Relaxed surfaces of PbLi2O3 (C2/c)

Miller indices refer to the conventional cell with roughly a = 5.4 Å, b = 9.2 Å, c = 5.5 Å, beta = 111.2°. A slab's termination, or an adsorbate's site, needn't be the most stable one. Unless it was free, the lattice is the bulk crystal's, which may come from another functional.

A (10-1) slab (20 Li, 30 O and 10 Pb atoms), relaxed in r2SCAN+rVV10:
60
Lattice="6.092 0 0 0 9.1378 0 0 0 23.2355" pbc="T T F"
O 4.227 6.611 6.58
O 1.181 7.096 6.58
Li 5.191 4.954 6.745
Li 2.145 8.753 6.745
O 0.591 0.702 6.966
O 3.637 3.867 6.966
Pb 2.328 5.455 6.997
Pb 5.374 8.252 6.997
O 3.728 0.656 7.098
Li 5.354 2.199 7.089
Li 2.308 2.37 7.089
O 0.682 3.913 7.098
Li 0.731 0.744 9.044
Li 3.777 3.825 9.044
O 2.205 2.276 9.177
O 5.251 2.293 9.177
O 2.19 5.426 9.169
O 5.236 8.281 9.169
Pb 3.749 0.767 9.267
Pb 0.703 3.802 9.267
O 5.204 5.298 9.467
Li 3.746 6.759 9.533
Li 0.7 6.948 9.533
O 2.158 8.409 9.467
O 3.751 0.767 11.428
O 0.705 3.802 11.428
Li 5.227 2.174 11.618
Li 2.181 2.395 11.618
Li 2.181 5.295 11.618
Pb 5.227 5.31 11.618
O 0.658 6.853 11.618
O 3.704 6.853 11.618
Pb 2.181 8.397 11.618
Li 5.227 8.412 11.618
O 0.612 0.767 11.807
O 3.658 3.802 11.807
Li 0.617 6.759 13.703
Li 3.663 6.948 13.703
O 5.25 5.298 13.769
O 2.204 8.409 13.769
Pb 0.613 0.767 13.969
Pb 3.659 3.802 13.969
O 2.157 2.276 14.058
O 5.203 2.293 14.058
O 2.172 5.426 14.067
O 5.218 8.281 14.067
Li 3.631 0.744 14.192
Li 0.585 3.825 14.192
O 0.634 0.656 16.137
Li 5.1 2.199 16.147
Li 2.054 2.37 16.147
O 3.68 3.913 16.137
Pb 2.034 5.455 16.239
Pb 5.08 8.252 16.239
O 3.771 0.702 16.269
O 0.725 3.867 16.269
Li 5.264 4.954 16.49
Li 2.218 8.753 16.49
O 0.135 6.611 16.655
O 3.181 7.096 16.655

A (131) slab (20 Li, 30 O and 10 Pb atoms), relaxed in r2SCAN+rVV10:
60
Lattice="6.8465 0 0 2.8826 8.2224 0 0 0 23.1201" pbc="T T F"
O 7.971 3.239 6.943
O 3.82 4.208 6.876
O 2.387 0.369 7.149
Li 0.296 0.789 7.143
O 5.219 1.712 7.09
Pb 5.933 3.715 7.115
Li 1.989 5.191 7.112
Li 4.578 6.737 7.14
Pb 3.045 2.281 7.2
O 6.432 5.781 7.171
O 2.554 7.135 7.177
Li 7.36 7.78 7.172
Li 2.443 0.342 9.323
O 3.139 2.456 9.348
O 5.909 3.761 9.288
Pb 2.555 7.197 9.26
O 7.288 7.841 9.324
O 7.194 1.038 9.404
Li 5.224 1.781 9.384
O 8.637 5.145 9.391
Pb 6.564 5.815 9.41
O 4.552 6.447 9.415
Li 7.933 3.116 9.452
Li 3.8 4.455 9.515
Pb 3.162 2.413 11.517
O 9.377 7.234 11.488
Li 7.276 7.889 11.518
O 2.421 0.393 11.569
Pb 7.177 1.041 11.603
O 5.169 1.727 11.56
O 7.918 3.06 11.552
Li 5.946 3.786 11.602
O 3.844 4.441 11.632
Li 1.834 5.211 11.568
O 6.611 5.838 11.56
Li 4.541 6.465 11.552
Li 2.575 7.22 13.605
Li 2.406 0.337 13.668
Li 5.115 1.672 13.736
O 3.145 2.415 13.716
O 8.67 5.229 13.705
Pb 6.658 5.861 13.71
O 4.584 6.531 13.729
O 0.353 0.997 13.772
Li 7.896 3.111 13.797
O 5.934 3.835 13.796
O 7.313 7.914 13.832
Pb 3.82 4.479 13.86
Pb 0.448 1.172 15.92
Li 5.861 3.896 15.948
O 3.821 4.54 15.943
O 6.79 5.895 15.949
O 5.12 1.741 16.03
Li 3.196 2.665 15.977
O 1.106 3.085 15.971
Li 1.798 4.939 15.98
Li 4.386 6.485 16.008
Pb 7.288 7.96 16.005
O 2.368 0.215 16.177
O 9.401 7.468 16.244

A (110) slab (12 Li, 18 O and 6 Pb atoms), relaxed in r2SCAN+rVV10 with the first 12 atoms held:
36
Lattice="5.2738 0 0 -0.9197 5.2835 0 0 0 27.0611" pbc="T T F"
O -0.003 0.413 11.561
Li 1.802 1.675 11.858
O 3.542 2.834 12.259
Pb 0.021 4.086 12.583
O 2.637 0 12.974
Pb 4.333 1.197 13.365
O 0.812 2.45 13.69
Li 2.553 3.609 14.091
O 4.357 4.871 14.387
Li 1.723 0.743 14.799
O 3.493 1.953 15.15
Li -0.012 3.163 15.5
O 2.865 1.912 7.146
Li 4.48 2.982 7.686
O 0.847 4.213 7.888
Pb 3.504 0.219 8.112
O -0.063 1.417 8.7
Pb 1.695 2.57 8.913
O 3.485 3.915 9.14
Li -0.095 5.025 9.664
O 2.636 0.964 9.982
Li 4.427 1.974 10.471
O 0.91 3.337 10.781
Li 2.588 4.547 11.112
O 1.711 4.386 15.996
Li 4.448 0.254 16.151
O 0.882 1.456 16.603
Pb 2.623 2.704 16.961
O 4.384 3.826 17.372
Pb 0.745 5.088 17.892
O 3.4 1.128 18.22
Li -0.149 2.046 18.286
O 1.888 3.542 18.861
Li 3.451 4.917 19.045
O 0.657 0.693 19.47
Li 2.025 1.909 19.761

A (021) slab (16 Li, 24 O and 8 Pb atoms), relaxed in r2SCAN+rVV10 with the first 18 atoms held:
48
Lattice="5.2681 0 0 0.7926 6.8004 0 0 0 27.6924" pbc="T T F"
O 2.069 6.333 11.46
Li 1.253 4.292 11.786
O 0.356 2.382 12.066
Pb 4.808 0.381 12.349
O 4.744 5.266 12.587
Pb 3.887 3.35 12.825
O 3.071 1.349 13.107
Li 2.966 6.239 13.388
O 2.15 4.199 13.714
Li 1.253 2.303 13.978
O 0.396 0.331 14.279
Li 5.6 5.158 14.58
O 4.703 3.263 14.844
Li 3.887 1.223 15.17
O 3.783 6.113 15.451
Pb 2.966 4.112 15.733
O 2.11 2.196 15.971
Pb 1.253 0.28 16.209
Li 5.08 1.482 7.337
O 5.361 6.504 7.559
O 3.942 2.814 7.93
Li 4.565 4.755 7.884
Li 3 0.44 8.404
O 1.271 1.522 8.784
O 2.991 5.46 8.776
Pb 2.251 3.404 8.897
Pb 1.157 6.398 9.329
O 5.744 4.312 9.619
Li 4.792 2.569 9.931
O 3.942 0.513 10.354
Li 3.718 5.473 10.674
O 2.991 3.356 10.893
Li 2.199 1.427 11.283
O 1.193 5.083 16.475
Li 5.55 3.182 16.817
O 4.801 1.177 17.121
Li 4.778 5.882 17.388
O 3.815 3.993 17.704
Li 3.087 2.047 17.884
O 2.118 0.318 18.276
Li 1.96 4.89 18.848
O 1.018 3.098 19.086
Pb 0.341 1.037 19.152
O 5.576 5.909 19.278
Pb 4.511 3.978 19.792
O 3.895 1.864 20.017
Li 3.917 6.763 19.971
O 3.062 5.133 20.494

A (10-1) slab (32 Li, 48 O and 16 Pb atoms), relaxed in r2SCAN+rVV10 with the first 28 atoms held:
96
Lattice="6.092 0 0 0 9.1378 0 0 0 29.7691" pbc="T T F"
O 0.654 0.733 11.67
O 3.7 3.836 11.67
O 5.19 5.301 13.744
O 2.144 8.405 13.744
Li 3.663 0.736 13.796
Pb 0.617 0.821 13.796
O 2.14 2.284 13.796
O 5.186 2.284 13.796
Pb 3.663 3.748 13.796
Li 0.617 3.833 13.796
O 2.135 5.301 13.848
Li 0.617 6.793 13.796
Li 3.663 6.914 13.796
O 5.181 8.405 13.848
O 0.58 0.733 15.921
O 3.626 3.836 15.921
O 3.617 0.733 16.025
Li 2.098 2.224 15.973
Li 5.144 2.345 15.973
O 0.571 3.836 16.025
Li 5.144 5.305 15.973
Pb 2.098 5.39 15.973
O 0.575 6.853 15.973
O 3.621 6.853 15.973
Pb 5.144 8.317 15.973
Li 2.098 8.402 15.973
O 2.061 5.301 18.099
O 5.107 8.405 18.099
O 4.228 6.623 6.6
O 1.182 7.083 6.6
Li 5.203 4.971 6.819
Li 2.157 8.736 6.819
O 0.606 0.711 6.972
O 3.652 3.858 6.972
Pb 2.338 5.438 6.978
Pb 5.384 8.268 6.978
O 3.74 0.679 7.091
Li 5.363 2.213 7.08
Li 2.317 2.356 7.08
O 0.694 3.889 7.091
Li 0.729 0.725 9.099
Li 3.775 3.844 9.099
O 2.215 2.27 9.221
O 5.261 2.299 9.221
O 2.212 5.414 9.15
O 5.258 8.293 9.15
Pb 3.768 0.766 9.257
Pb 0.722 3.803 9.257
O 5.245 5.317 9.409
O 2.199 8.39 9.409
Li 3.757 6.769 9.469
Li 0.711 6.938 9.469
O 3.751 0.75 11.434
O 0.705 3.819 11.434
Li 5.24 2.205 11.505
Li 2.194 2.364 11.505
Li 2.186 5.306 11.622
Pb 5.243 5.354 11.571
O 0.666 6.853 11.562
O 3.712 6.854 11.562
Pb 2.197 8.353 11.571
Li 5.232 8.401 11.622
Li 0.529 0.737 18.147
Li 3.575 3.832 18.147
Pb 3.564 0.785 18.199
O 2.049 2.284 18.207
O 5.095 2.285 18.207
Pb 0.518 3.784 18.199
O 5.056 5.319 18.335
Li 3.567 6.774 18.264
Li 0.521 6.932 18.264
O 2.01 8.387 18.335
Li 5.05 2.2 20.3
Li 2.004 2.369 20.3
O 3.562 0.748 20.36
O 0.516 3.821 20.36
Pb 5.039 5.334 20.512
O 0.5 6.839 20.548
O 3.546 6.868 20.548
Pb 1.993 8.372 20.512
O 0.503 0.845 20.619
O 3.549 3.724 20.619
Li 1.986 5.294 20.67
Li 5.032 8.413 20.67
O 5.067 5.248 22.678
Li 3.444 6.782 22.689
Li 0.398 6.924 22.689
O 2.021 8.458 22.678
Pb 0.377 0.869 22.791
Pb 3.423 3.699 22.791
O 2.109 5.28 22.797
O 5.155 8.427 22.797
Li 3.604 0.402 22.95
Li 0.558 4.167 22.95
O 4.579 2.054 23.169
O 1.533 2.514 23.169
